Relaxed point defects in Ag2HgSnS4 (Pmn21)

Each is one defect in a periodic cell, named by the atoms that it adds and removes. Nearby atoms may have rearranged, and its site needn't be the most stable one. Unless it was free, the lattice is the bulk crystal's, which may come from another functional.

One S vacancy (Ag16Hg8S31Sn8), relaxed in HSE06+D3(BJ):
63
Lattice="7.9342 7.136 -6.7185 15.8685 0 -13.4371 -15.8685 -14.272 0" pbc="T T T"
Ag 9.391 -5.607 -19.865
S 21.796 6.06 -19.374
S 13.78 -1.167 -19.313
Sn 7.934 -4.814 -17.255
Ag 5.973 -8.362 -16.861
Ag 13.897 -1.101 -16.777
Sn 15.868 2.341 -16.737
S 6.09 -5.937 -16.114
S 3.971 -9.463 -15.769
S 11.911 -2.345 -15.764
S 15.868 4.526 -15.793
S 13.986 1.22 -15.748
Ag 5.871 -5.911 -13.607
Hg 7.934 -2.717 -13.626
Sn 3.942 -9.555 -13.376
Ag 1.969 -6.086 -13.413
Sn 11.931 -2.351 -13.369
Ag 9.996 1.132 -13.366
Hg 0 -10.203 -13.241
Ag 14.412 1.528 -13.146
S 1.922 -8.501 -12.634
S 3.915 -4.621 -12.555
S 5.969 -1.302 -12.627
S 9.9 -1.302 -12.627
S 12.037 2.452 -12.585
S 13.947 5.771 -12.634
S 7.934 -4.946 -12.402
Ag -1.967 -8.32 -10.111
Ag 1.967 -8.32 -10.111
Ag 6.039 -1.262 -10.107
Ag 9.829 -1.262 -10.107
Hg -3.971 -11.809 -10.011
Sn 0 -4.784 -9.974
Hg 4.011 -4.67 -10.002
Sn 7.934 2.366 -10.004
S 0 -9.792 -9.405
S -1.941 -5.97 -9.201
S 1.941 -5.97 -9.201
S 6.011 1.145 -9.238
S 9.858 1.145 -9.238
S 3.963 -2.327 -9.05
S -3.977 -9.481 -9.045
Ag 2.063 1.224 -6.888
Sn -3.997 -9.487 -6.65
Sn 3.992 -2.419 -6.657
Ag 5.965 1.05 -6.694
Hg -7.934 -9.66 -6.643
Ag -2.062 -6.004 -6.648
Hg 0 -2.48 -6.623
S -5.927 -8.212 -5.937
S -4.103 -4.684 -5.867
S 2.089 -1.167 -5.876
S 4.019 2.515 -5.836
S -7.934 -11.962 -5.657
S 0 -4.828 -5.686
Ag -5.973 -8.362 -3.424
Hg -11.946 -11.806 -3.283
Hg -3.963 -4.673 -3.293
Ag 1.972 -1.101 -3.339
S -6.09 -5.937 -2.677
S -7.934 -9.672 -2.454
S 0 -2.526 -2.482
S 1.882 1.22 -2.311

In in place of one Sn atom (Ag12Hg6InS24Sn5, charge +1), loosely relaxed in r2SCAN:
48
Lattice="0 7.2208 -6.7958 8.0666 0 -6.7958 -8.0666 -7.2208 -6.7958" pbc="T T T"
S 0.025 -2.596 -16.061
S 2.152 1.028 -16.057
Ag -2.016 1.239 -13.553
Ag 2.067 1.162 -13.562
Sn 3.992 4.777 -13.55
Sn -4.028 -2.371 -13.533
Hg -0.074 -2.591 -13.429
S -6.005 -1.176 -12.805
S -2.079 -1.133 -12.767
S 5.962 5.984 -12.793
S 0.013 -4.999 -12.748
S 2.012 -1.233 -12.669
S 4.029 2.537 -12.675
S -3.962 -4.604 -12.639
S 0.059 2.264 -12.487
In 0.468 -4.989 -10.414
Ag 6.053 5.391 -10.435
Ag -6.177 -1.275 -10.337
Ag 2.453 -0.839 -10.288
Ag 1.923 5.955 -10.311
Ag -1.996 -1.209 -10.249
Hg -4.207 -4.392 -10.088
Hg -3.892 2.352 -10.129
Sn 0.079 2.409 -10.082
Hg 4.13 2.607 -10.103
S -6.031 -6.056 -9.454
S -1.806 1.127 -9.276
S 6.135 1.162 -9.331
S -0.033 4.691 -9.313
S 3.934 -2.471 -9.169
S 2.047 1.311 -9.19
S -1.745 -5.017 -9.102
S -0.691 -3.157 -9.099
S -4.106 -2.093 -9.075
S 3.982 4.987 -9.149
Ag -5.966 -6.023 -6.952
Ag -2.088 1.181 -6.771
Ag 5.939 1.169 -6.809
Sn -4.078 -2.399 -6.671
Ag 2.104 1.304 -6.659
Hg 0.037 4.612 -6.745
Hg -0.042 -2.551 -6.519
S 2.043 -1.184 -6.03
S -4.057 -4.682 -5.905
S -2.135 -1.194 -5.864
S -0.034 2.288 -5.732
Ag -2.098 -1.277 -3.339
Sn 0.027 2.363 -3.312

In in place of one Sn atom (Ag24Hg12InS48Sn11, charge -1), relaxed in r2SCAN:
96
Lattice="8.0666 7.2208 -6.7958 -8.0666 7.2208 -6.7958 0 14.4416 6.7958" pbc="T T T"
Ag -1.982 13.224 -10.191
Ag 1.995 13.22 -10.196
In 0.002 16.838 -10.105
S 0.004 11.879 -9.297
S -1.968 15.579 -9.288
S 1.973 15.576 -9.29
S 0.007 19.164 -9.307
S -4.032 12.1 -9.124
S 4.04 12.1 -9.122
Ag -6.021 8.439 -6.798
Ag -2.052 8.43 -6.791
Ag 2.054 8.433 -6.791
Ag 6.021 8.434 -6.795
Ag -2.039 15.643 -6.789
Ag 2.044 15.649 -6.792
Hg 0.004 19.101 -6.816
Ag -2.041 22.853 -6.798
Ag 2.045 22.858 -6.797
Hg 0.004 11.886 -6.706
Sn -4.037 12.03 -6.703
Sn 4.042 12.03 -6.701
Hg 0.003 26.332 -6.701
S -4.025 9.766 -5.887
S 4.027 9.766 -5.885
S -5.983 13.247 -5.932
S -2.079 13.235 -5.919
S 2.085 13.237 -5.921
S 5.988 13.245 -5.928
S -4.032 16.989 -5.894
S 4.038 16.988 -5.894
S -2.078 20.457 -5.91
S 2.086 20.458 -5.912
S 0 9.53 -5.73
S 0.002 16.774 -5.725
S 0.001 23.975 -5.727
Ag -1.985 6.01 -3.382
Ag 1.996 6.01 -3.385
Ag -6.061 13.211 -3.402
Ag -1.979 13.216 -3.395
Ag 1.991 13.211 -3.399
Ag 6.08 13.211 -3.396
Ag -1.978 20.438 -3.39
Ag 1.99 20.434 -3.395
Sn 0.002 9.606 -3.309
Hg -4.139 9.71 -3.276
Hg 4.142 9.712 -3.273
Sn 0.003 16.836 -3.317
Hg -4.033 16.994 -3.319
Hg 4.035 16.992 -3.319
Sn 0.002 24.052 -3.306
Hg -4.04 24.202 -3.308
Hg 4.041 24.201 -3.307
S 0.004 4.668 -2.501
S -1.952 8.418 -2.534
S 1.957 8.417 -2.533
S 0.004 11.881 -2.496
S -6.105 15.633 -2.527
S -1.95 15.629 -2.532
S 1.954 15.626 -2.531
S 6.111 15.633 -2.527
S 0.004 19.101 -2.485
S -1.95 22.846 -2.524
S 1.953 22.843 -2.525
S -4.01 12.102 -2.333
S 4.021 12.104 -2.332
S -4.027 19.34 -2.324
S 4.035 19.339 -2.324
Ag -2.047 8.422 -0.011
Ag 2.051 8.428 -0.01
Ag -2.042 15.641 -0.005
Ag 2.045 15.646 -0.004
Hg 0.004 4.589 0.12
Hg 0.003 11.876 0.085
Sn -4.036 12.038 0.079
Sn 4.043 12.04 0.081
Hg 0.003 19.1 0.098
Sn -4.032 19.251 0.092
Sn 4.037 19.251 0.092
S -2.075 13.238 0.867
S 2.082 13.239 0.866
S -4.032 16.978 0.898
S 4.036 16.977 0.898
S -5.978 20.467 0.868
S -2.082 20.462 0.877
S 2.087 20.462 0.876
S 5.983 20.466 0.871
S 0 2.284 1.023
S 0.001 9.527 1.072
S 0.001 16.749 1.069
Ag -1.982 13.209 3.394
Ag 1.992 13.206 3.391
Sn 0.003 9.608 3.488
Sn 0.002 16.841 3.491
S 0.003 11.88 4.301
S -1.947 15.616 4.256
S 1.951 15.613 4.254

In in place of one Sn atom (Ag24Hg12InS48Sn11, atomic moments summing to 0.8 μB), relaxed in r2SCAN:
96
Lattice="8.0666 7.2208 -6.7958 -8.0666 7.2208 -6.7958 0 14.4416 6.7958" pbc="T T T"
Ag -1.984 13.22 -10.179
Ag 1.994 13.217 -10.183
In 0.001 16.838 -10.111
S 0.004 11.882 -9.299
S -1.968 15.581 -9.287
S 1.972 15.579 -9.288
S 0.006 19.169 -9.308
S -4.032 12.102 -9.131
S 4.038 12.101 -9.129
Ag -6.022 8.442 -6.793
Ag -2.059 8.434 -6.784
Ag 2.054 8.437 -6.786
Ag 6.017 8.437 -6.791
Ag -2.04 15.648 -6.782
Ag 2.042 15.653 -6.783
Hg 0.004 19.109 -6.799
Ag -2.043 22.857 -6.799
Ag 2.044 22.863 -6.798
Hg 0.003 11.89 -6.708
Sn -4.04 12.029 -6.707
Sn 4.041 12.029 -6.706
Hg 0.001 26.335 -6.701
S -4.036 9.76 -5.886
S 4.032 9.759 -5.887
S -5.986 13.246 -5.929
S -2.083 13.233 -5.918
S 2.085 13.235 -5.919
S 5.986 13.245 -5.927
S -4.032 16.981 -5.896
S 4.035 16.982 -5.895
S -2.081 20.455 -5.916
S 2.085 20.458 -5.917
S -0.002 9.528 -5.74
S 0.001 16.766 -5.732
S -0.001 23.974 -5.732
Ag -1.987 6 -3.38
Ag 1.993 5.995 -3.384
Ag -6.064 13.203 -3.395
Ag -1.984 13.204 -3.39
Ag 1.995 13.202 -3.392
Ag 6.076 13.2 -3.391
Ag -1.977 20.439 -3.392
Ag 1.988 20.435 -3.395
Sn 0.001 9.608 -3.314
Hg -4.125 9.699 -3.268
Hg 4.123 9.692 -3.268
Sn 0.002 16.833 -3.316
Hg -4.032 16.994 -3.31
Hg 4.034 16.991 -3.309
Sn 0 24.05 -3.311
Hg -4.039 24.193 -3.316
Hg 4.036 24.193 -3.315
S 0.002 4.67 -2.502
S -1.949 8.413 -2.532
S 1.949 8.409 -2.531
S 0.004 11.884 -2.499
S -6.106 15.628 -2.531
S -1.951 15.622 -2.536
S 1.954 15.62 -2.535
S 6.11 15.627 -2.532
S 0.003 19.1 -2.49
S -1.951 22.847 -2.52
S 1.951 22.844 -2.522
S -4.019 12.102 -2.344
S 4.027 12.099 -2.345
S -4.028 19.343 -2.33
S 4.034 19.34 -2.329
Ag -2.048 8.428 -0.004
Ag 2.047 8.434 -0.003
Ag -2.044 15.646 -0.006
Ag 2.045 15.649 -0.005
Hg 0.001 4.602 0.114
Hg 0.002 11.883 0.094
Sn -4.037 12.037 0.079
Sn 4.041 12.036 0.078
Hg 0 19.103 0.095
Sn -4.034 19.256 0.089
Sn 4.035 19.255 0.089
S -2.079 13.239 0.862
S 2.083 13.239 0.861
S -4.034 16.98 0.893
S 4.036 16.979 0.892
S -5.98 20.47 0.876
S -2.084 20.465 0.879
S 2.085 20.466 0.877
S 5.982 20.468 0.877
S -0.002 2.285 1.009
S -0.001 9.526 1.064
S 0 16.749 1.062
Ag -1.982 13.21 3.394
Ag 1.99 13.206 3.391
Sn 0.002 9.607 3.488
Sn 0 16.839 3.484
S 0.002 11.88 4.299
S -1.95 15.619 4.258
S 1.949 15.616 4.257

P in place of one S atom (Ag12Hg6PS23Sn6, charge +1), loosely relaxed in r2SCAN:
48
Lattice="0 7.2208 -6.7958 8.0666 0 -6.7958 -8.0666 -7.2208 -6.7958" pbc="T T T"
Ag -1.878 -1.197 -16.92
S 1.793 1.272 -16.245
S 0.058 -2.561 -16.06
S -1.961 1.143 -15.935
Ag -5.541 0.928 -13.831
Ag 1.91 1.33 -13.704
Sn 4.049 4.73 -13.511
Sn -3.737 -2.278 -13.433
Ag -2.38 1.494 -13.446
Hg 0.052 -2.625 -13.33
S 1.993 -1.086 -12.802
S -5.839 -1.299 -12.686
S -1.945 -0.891 -12.71
S 3.958 2.474 -12.675
P -0.99 -4.761 -12.644
S 6.054 5.794 -12.642
S -3.128 -4.547 -12.501
S -0.123 2.344 -12.544
Ag 1.922 -1.282 -10.286
Sn -0.212 -4.737 -10.17
Ag -6.12 -1.153 -10.162
Ag -1.983 -1.122 -10.192
Sn -0.058 2.424 -10.136
Hg 3.971 2.588 -10.054
Ag 2.082 5.88 -10.136
Hg -4.121 2.569 -9.949
Hg -3.992 -4.715 -9.768
S 6.127 1.19 -9.569
S -6.104 -6.086 -9.455
S 1.908 1.176 -9.425
S -0.059 -2.495 -9.258
S -2.006 1.268 -9.267
S 0.01 4.696 -9.325
S -4.041 -2.269 -9.169
S 3.992 -2.246 -9.123
S 4.142 4.909 -9.054
Ag 6.512 0.491 -7.277
Ag 1.621 0.773 -7.032
Hg 0.161 4.617 -6.789
Hg -0.035 -2.52 -6.693
Sn -4.105 -2.3 -6.741
Ag -2.024 1.295 -6.73
S -2.132 -1.164 -5.939
S -4.362 -4.504 -5.792
S 2.128 -1.297 -5.844
S 0.126 2.303 -5.788
Ag -1.997 -1.301 -3.431
Sn 0.038 2.454 -3.367

P in place of one S atom (Ag12Hg6PS23Sn6, charge +3), loosely relaxed in r2SCAN:
48
Lattice="0 7.2208 -6.7958 8.0666 0 -6.7958 -8.0666 -7.2208 -6.7958" pbc="T T T"
Ag -2.364 -1.187 -17.03
S -0.252 -2.537 -16.292
S -1.891 1.095 -16.048
S 2.026 1.241 -15.75
Hg 0.562 -2.069 -14.064
Sn -3.3 -2.781 -13.76
Ag -2.201 1.224 -13.501
Sn 3.888 4.851 -13.546
Ag 2.133 1.271 -13.174
S -1.82 -1.241 -12.789
S 4.221 2.595 -12.747
S 5.823 6.078 -12.722
P 0.285 -5.885 -12.553
S -3.792 -4.792 -12.616
S 2.178 -1.208 -12.523
S -0.085 2.272 -12.523
S -6.912 -0.442 -12.38
Ag -2.053 -1.232 -10.287
Hg 3.938 2.469 -10.231
Ag 1.813 6.027 -10.235
Sn 0.137 -4.973 -10.071
Sn -0.033 2.392 -10.11
Ag 1.805 -1.286 -9.966
Ag -6.201 -1.042 -10.019
Hg -3.747 -4.584 -9.918
Hg -4.014 2.544 -9.827
S -6.059 -5.971 -9.481
S -0.164 -2.68 -9.372
S -1.952 1.13 -9.357
S 6.091 1.18 -9.437
S 1.927 1.174 -9.341
S -0.044 4.657 -9.258
S -4.145 -2.238 -9.161
S 4.004 -2.24 -9.16
S 3.808 4.832 -9.075
Ag -5.802 -5.418 -7.14
Ag -1.855 1.225 -6.854
Ag 6.24 1.185 -6.945
Hg -0.012 -2.646 -6.802
Ag 2.288 1.225 -6.849
Hg -0.525 4.463 -6.784
Sn -3.927 -2.309 -6.718
S -1.982 -1.156 -5.959
S 1.961 -1.185 -5.941
S -4.044 -4.548 -5.765
S 0.21 2.316 -5.805
Ag -1.982 -1.275 -3.463
Sn -0.012 2.365 -3.4

P in place of one S atom (Ag12Hg6PS23Sn6, charge +2, atomic moments summing to 0.7 μB), loosely relaxed in r2SCAN:
48
Lattice="0 7.2208 -6.7958 8.0666 0 -6.7958 -8.0666 -7.2208 -6.7958" pbc="T T T"
Ag -1.915 -1.18 -16.945
S 1.789 1.272 -16.211
S 0.064 -2.537 -16.125
S -1.975 1.119 -15.908
Ag -5.569 0.941 -13.82
Ag 1.954 1.255 -13.653
Hg -0.006 -2.623 -13.495
Sn 4.045 4.752 -13.529
Sn -3.765 -2.26 -13.45
Ag -2.328 1.482 -13.397
S 1.954 -1.137 -12.765
P -1.089 -4.728 -12.659
S -5.849 -1.282 -12.678
S -1.94 -0.916 -12.705
S 3.99 2.485 -12.7
S 6.081 5.802 -12.651
S -0.086 2.348 -12.551
S -3.196 -4.506 -12.442
Sn -0.229 -4.798 -10.175
Ag 1.889 -1.271 -10.24
Ag -2.006 -1.107 -10.189
Ag 2.078 5.872 -10.157
Ag -6.075 -1.126 -10.146
Sn -0.067 2.43 -10.144
Hg 3.912 2.606 -10.103
Hg -4.132 2.566 -9.969
Hg -3.998 -4.706 -9.661
S 6.128 1.258 -9.525
S -6.104 -6.102 -9.449
S 1.897 1.178 -9.422
S -0.104 -2.531 -9.312
S -2.017 1.269 -9.279
S -0.006 4.71 -9.337
S -4.038 -2.259 -9.125
S 3.987 -2.246 -9.142
S 4.137 4.905 -9.069
Ag 6.487 0.496 -7.273
Ag 1.629 0.788 -7.028
Hg 0.195 4.599 -6.819
Hg -0.043 -2.538 -6.744
Sn -4.11 -2.292 -6.696
Ag -2.027 1.239 -6.748
S 2.111 -1.3 -5.862
S -2.114 -1.173 -5.893
S -4.339 -4.523 -5.797
S 0.104 2.3 -5.805
Ag -2.011 -1.193 -3.374
Sn 0.073 2.451 -3.393

P in place of one S atom (Ag24Hg12PS47Sn12, charge -1), relaxed in r2SCAN:
96
Lattice="8.0666 7.2208 -6.7958 -8.0666 7.2208 -6.7958 0 14.4416 6.7958" pbc="T T T"
Ag 1.944 13.319 -10.246
Ag -1.929 13.27 -10.144
Sn 0.029 16.762 -10.061
S -0.057 19.125 -9.398
S 0.024 11.846 -9.312
S -2.039 15.675 -9.333
S 3.994 12.094 -9.159
P 1.903 15.475 -9.156
S -4.016 12.143 -9.132
Hg 0.018 19.073 -6.885
Ag -2.036 8.445 -6.768
Ag 2.035 8.427 -6.808
Ag 6.032 8.417 -6.78
Ag -2.022 15.689 -6.817
Ag 2.001 15.741 -6.76
Ag -2.045 22.843 -6.787
Ag 2.034 22.833 -6.814
Ag -5.968 8.511 -6.696
Hg 0.052 11.928 -6.729
Sn -4.009 12.06 -6.713
Sn 4.031 12.057 -6.743
Hg 0.001 26.31 -6.704
S -2.05 13.281 -5.96
S 5.985 13.276 -5.984
S -3.968 9.826 -5.856
S 4.029 9.784 -5.928
S -5.964 13.258 -5.915
S 2.105 13.262 -5.89
S -4.049 16.992 -5.906
S 4.065 17 -5.882
S -2.057 20.442 -5.928
S 2.074 20.432 -5.947
S 8.046 9.534 -5.717
S 0.016 9.567 -5.743
S -0.027 16.809 -5.679
S 0 23.955 -5.723
Ag -1.92 13.241 -3.454
Ag 6.014 13.264 -3.468
Hg 4.018 9.839 -3.359
Ag -6.01 13.126 -3.374
Ag 1.986 13.276 -3.373
Ag -1.991 20.414 -3.415
Ag 1.976 20.401 -3.439
Ag 1.967 6.027 -3.34
Ag -2.028 6.077 -3.33
Sn -0.019 9.618 -3.321
Hg -4.044 16.939 -3.336
Sn -0.014 16.875 -3.265
Hg 4.053 17.068 -3.33
Sn -0.022 24.012 -3.301
Hg -4.047 24.225 -3.274
Hg 4.028 24.181 -3.309
Hg -4.443 9.722 -3.248
S -1.994 8.484 -2.592
S -0.028 4.678 -2.475
S 1.949 8.443 -2.539
S 0.026 11.896 -2.5
S -6.123 15.584 -2.545
S -1.947 15.629 -2.5
S 1.962 15.685 -2.513
S 6.103 15.652 -2.52
S -1.978 22.817 -2.511
S 1.94 22.806 -2.538
S -0.005 19.136 -2.431
S -3.929 12.121 -2.348
S 4.019 12.158 -2.31
S -4.025 19.296 -2.332
S 4.03 19.383 -2.289
Ag -2.041 8.461 -0.101
Ag 2.031 8.422 -0.021
Ag -2.034 15.641 0.029
Ag 2.046 15.657 0.013
Hg 0.03 4.65 0.124
Hg -0.009 11.876 0.062
Sn -4.019 12.042 0.058
Sn 4.031 12.056 0.108
Sn -4.03 19.246 0.086
Sn 4.033 19.263 0.131
Hg -0.01 19.132 0.153
S -5.984 20.469 0.828
S -2.074 13.239 0.889
S 2.074 13.251 0.897
S -4.048 16.972 0.896
S 4.042 16.986 0.929
S -2.103 20.469 0.906
S 2.089 20.479 0.918
S 5.999 20.456 0.901
S -0.007 9.53 1.065
S 0.004 16.765 1.104
Ag -1.974 13.203 3.409
Ag 2.014 13.262 3.434
Sn 0.004 9.601 3.482
Sn 0.001 16.846 3.525
S 0.025 11.872 4.301
S -1.948 15.615 4.279
S 1.95 15.646 4.334

Pd in place of one Ag atom (Ag11Hg6PdS24Sn6, charge +1), relaxed in r2SCAN:
48
Lattice="0 7.2208 -6.7958 8.0666 0 -6.7958 -8.0666 -7.2208 -6.7958" pbc="T T T"
Ag -2.014 -1.21 -16.962
S 0.03 -2.526 -16.174
S -1.912 1.21 -16.158
S 1.934 1.118 -16.091
Hg 0.025 -2.535 -13.601
Ag -2.266 1.236 -13.552
Sn -4.03 -2.432 -13.515
Ag 1.981 1.259 -13.548
Sn 4.047 4.845 -13.474
S -2.051 -1.225 -12.782
S -5.908 -1.059 -12.844
S 0.27 -4.99 -12.723
S 2.051 -1.176 -12.716
S 4.034 2.547 -12.718
S 6.011 6.037 -12.706
S -3.95 -4.691 -12.62
S -0.138 2.271 -12.545
Ag -1.995 -1.284 -10.254
Ag -6.023 -1.233 -10.342
Sn 0.072 -4.853 -10.204
Ag 1.959 -1.254 -10.192
Ag 1.933 5.943 -10.183
Sn -0.036 2.376 -10.108
Hg 3.97 2.53 -10.133
Hg -4.086 -4.743 -9.993
Hg -4.031 2.498 -9.755
S -0.01 -2.603 -9.343
S -1.942 1.108 -9.293
S 1.923 1.17 -9.333
S 6.071 1.205 -9.323
S -0.054 4.634 -9.282
S -6.262 -6.11 -9.231
S -4.051 -2.342 -9.134
S 4.027 -2.288 -9.108
S 4.024 4.882 -9.143
Pd -5.75 -5.547 -7.012
Ag 2.129 1.252 -6.814
Ag 6.095 1.262 -6.778
Hg 0.028 -2.58 -6.726
Sn -4.079 -2.384 -6.709
Ag -2.011 1.171 -6.742
Hg 0.093 4.74 -6.663
S -2.087 -1.255 -5.928
S 2.062 -1.185 -5.916
S 0.038 2.323 -5.764
S -4.116 -4.652 -5.705
Ag -1.991 -1.201 -3.395
Sn -0.073 2.419 -3.352

Pd in place of one Ag atom (Ag11Hg6PdS24Sn6, charge +3), relaxed in r2SCAN:
48
Lattice="0 7.2208 -6.7958 8.0666 0 -6.7958 -8.0666 -7.2208 -6.7958" pbc="T T T"
Ag -2.018 -1.208 -16.969
S 0.032 -2.518 -16.167
S -1.917 1.184 -16.108
S 1.94 1.153 -16.084
Hg 0.014 -2.436 -13.593
Sn -3.963 -2.435 -13.519
Ag -2.103 1.25 -13.538
Ag 2.025 1.26 -13.54
Sn 4.078 4.797 -13.516
S -5.887 -1.096 -12.792
S -2.051 -1.188 -12.703
S 2.076 -1.173 -12.722
S 4.091 2.504 -12.726
S 6.027 6.019 -12.708
S 0.095 -4.878 -12.638
S -0.056 2.331 -12.557
Ag -6.091 -1.185 -10.298
Ag -2.007 -1.211 -10.169
Ag 1.989 -1.225 -10.205
Ag 2.005 6.077 -10.186
Sn 0.028 -4.821 -10.134
Hg -3.963 -4.692 -10.118
Sn 0.013 2.393 -10.116
Hg 4.04 2.541 -10.146
Hg -4.059 2.478 -10.03
S 1.982 1.178 -9.35
S 0.01 -2.545 -9.329
S -1.934 1.187 -9.296
S 6.132 1.195 -9.332
S 0.034 4.693 -9.316
S -4.063 -2.337 -9.172
S 4.039 -2.34 -9.162
S -6.104 -6.047 -9.13
S 4.038 4.897 -9.148
Ag 2.113 1.202 -6.852
Ag 6.103 1.209 -6.812
Pd -6.081 -6.014 -6.74
Sn -4.099 -2.451 -6.743
Hg 0.043 -2.499 -6.731
Ag -1.954 1.138 -6.747
Hg 0 4.66 -6.748
S -4.218 -4.842 -5.946
S -2.124 -1.297 -5.911
S 2.121 -1.186 -5.908
S 4.116 2.498 -5.893
S 0.1 2.303 -5.739
Ag -1.996 -1.209 -3.378
Sn 0.028 2.399 -3.307

Pd in place of one Ag atom (Ag11Hg6PdS24Sn6, charge +2, atomic moments summing to 0.8 μB), relaxed in r2SCAN:
48
Lattice="0 7.2208 -6.7958 8.0666 0 -6.7958 -8.0666 -7.2208 -6.7958" pbc="T T T"
Ag -2.009 -1.206 -16.971
S 0.031 -2.521 -16.171
S -1.917 1.194 -16.117
S 1.937 1.166 -16.084
Hg 0.028 -2.436 -13.6
Sn -3.961 -2.431 -13.529
Ag -2.102 1.235 -13.545
Ag 2.033 1.252 -13.537
Sn 4.07 4.807 -13.524
S -5.904 -1.134 -12.794
S -2.043 -1.199 -12.708
S 2.086 -1.181 -12.718
S 4.088 2.524 -12.731
S 6.022 6.018 -12.716
S 0.092 -4.87 -12.635
S -0.056 2.319 -12.548
Ag -6.083 -1.18 -10.291
Ag -2.007 -1.216 -10.169
Ag 1.994 -1.229 -10.195
Hg 4.029 2.539 -10.155
Ag 2.007 6.08 -10.177
Sn 0.031 -4.817 -10.139
Hg -3.978 -4.696 -10.114
Sn 0.009 2.391 -10.117
Hg -4.049 2.48 -10.032
S 1.971 1.184 -9.351
S 0.003 -2.551 -9.325
S -1.936 1.186 -9.296
S 6.118 1.202 -9.335
S 0.033 4.683 -9.32
S -4.066 -2.34 -9.169
S 4.047 -2.341 -9.162
S 4.046 4.894 -9.153
S -6.12 -6.026 -9.127
Ag 2.113 1.197 -6.845
Ag 6.098 1.212 -6.806
Hg -0.002 4.652 -6.75
Pd -6.069 -6.023 -6.707
Hg 0.05 -2.523 -6.729
Sn -4.083 -2.436 -6.747
Ag -1.958 1.135 -6.742
S -4.198 -4.799 -5.948
S -2.105 -1.297 -5.917
S 2.116 -1.192 -5.906
S 4.105 2.513 -5.894
S 0.09 2.3 -5.735
Ag -1.985 -1.205 -3.38
Sn 0.013 2.4 -3.31

Au in place of one Hg atom (Ag12AuHg5S24Sn6, charge +1), loosely relaxed in r2SCAN:
48
Lattice="0 7.2208 -6.7958 8.0666 0 -6.7958 -8.0666 -7.2208 -6.7958" pbc="T T T"
Ag -2.485 -1.081 -17.166
S 2.018 0.967 -16.217
S -1.942 1.139 -16.097
S 0.833 -2.053 -14.351
Ag 2.169 1.408 -13.741
Ag -2.078 1.368 -13.596
Sn 4.048 4.844 -13.623
Sn -4.283 -2.393 -13.468
S 2.105 -1.123 -13.048
Au -0.983 -2.91 -12.808
S -2.383 -1.048 -12.755
S 5.999 6.041 -12.825
S -3.978 -4.641 -12.659
S 4.119 2.611 -12.743
S 0.048 2.275 -12.61
S 0.098 -4.951 -12.507
S -6.254 -1.303 -12.547
Ag -1.77 -1.387 -10.33
Ag 2.06 6.046 -10.337
Hg -4.008 2.448 -10.159
Sn 0.035 2.401 -10.186
Sn 0.056 -4.99 -10.091
Hg 4.21 2.453 -10.119
Hg -4.063 -4.713 -10.01
Ag -6.52 -1.688 -9.963
Ag 1.876 -1.247 -9.946
S 2.015 1.19 -9.453
S -6.141 -5.996 -9.417
S -1.886 1.12 -9.449
S 6.358 1.4 -9.376
S 0.009 4.698 -9.421
S 4.088 -2.348 -9.272
S -0.005 -2.724 -9.233
S -3.995 -2.25 -9.231
S 3.902 4.831 -9.097
Ag -6.061 -6.242 -6.938
Ag -2.034 1.212 -6.929
Ag 2.13 1.343 -6.92
Ag 6.063 1.273 -6.878
Hg -0.136 4.427 -6.886
Sn -3.914 -2.45 -6.82
Hg 0.051 -2.531 -6.559
S 2.116 -1.119 -6.059
S -4.158 -4.684 -5.981
S -2.066 -1.179 -5.941
S 0.031 2.2 -5.807
Ag -1.953 -1.007 -3.361
Sn 0.193 2.875 -3.404

Au in place of one Hg atom (Ag12AuHg5S24Sn6, charge +3), relaxed in r2SCAN:
48
Lattice="0 7.2208 -6.7958 8.0666 0 -6.7958 -8.0666 -7.2208 -6.7958" pbc="T T T"
Ag -2.53 -0.933 -17.223
S -1.945 1.191 -16.095
S 1.988 1.21 -16.146
S 0.847 -1.924 -14.538
Ag -2.025 1.417 -13.614
Ag 2.211 1.449 -13.647
Sn 4.054 4.852 -13.582
Sn -4.241 -2.408 -13.506
S 2.068 -1.108 -13.131
Au -0.86 -2.743 -12.943
S -2.357 -0.984 -12.812
S 5.985 6.116 -12.822
S 4.211 2.604 -12.731
S -6.171 -1.266 -12.574
S 0.082 2.27 -12.557
S 0.178 -4.791 -12.54
Ag -1.851 -1.458 -10.464
Ag 2.123 5.858 -10.273
Hg -4.01 -4.745 -10.185
Hg -3.963 2.507 -10.22
Hg 4.021 2.458 -10.193
Sn 0.009 -4.849 -10.104
Sn -0.005 2.353 -10.138
Ag -6.117 -1.214 -10.016
Ag 1.831 -1.269 -9.647
S -1.948 1.062 -9.478
S -6.055 -6.164 -9.372
S 1.974 1.168 -9.375
S -4.01 -2.353 -9.294
S 6.128 1.173 -9.305
S 0.02 4.644 -9.345
S -0.144 -2.621 -9.172
S 4.031 -2.346 -9.223
S 4.08 4.796 -9.113
Ag -2.066 1.115 -7.009
Ag -6.035 -6.198 -6.856
Ag 2.049 1.273 -6.865
Sn -3.949 -2.452 -6.849
Ag 6.183 1.384 -6.782
Hg -0.129 4.625 -6.79
Hg 0.008 -2.533 -6.466
S -4.116 -4.685 -5.998
S 2.102 -1.158 -5.974
S 4.053 2.532 -5.953
S -2.114 -1.193 -5.914
S -0.05 2.211 -5.869
Sn 0.044 2.072 -3.49
Ag -1.991 -1.212 -3.349
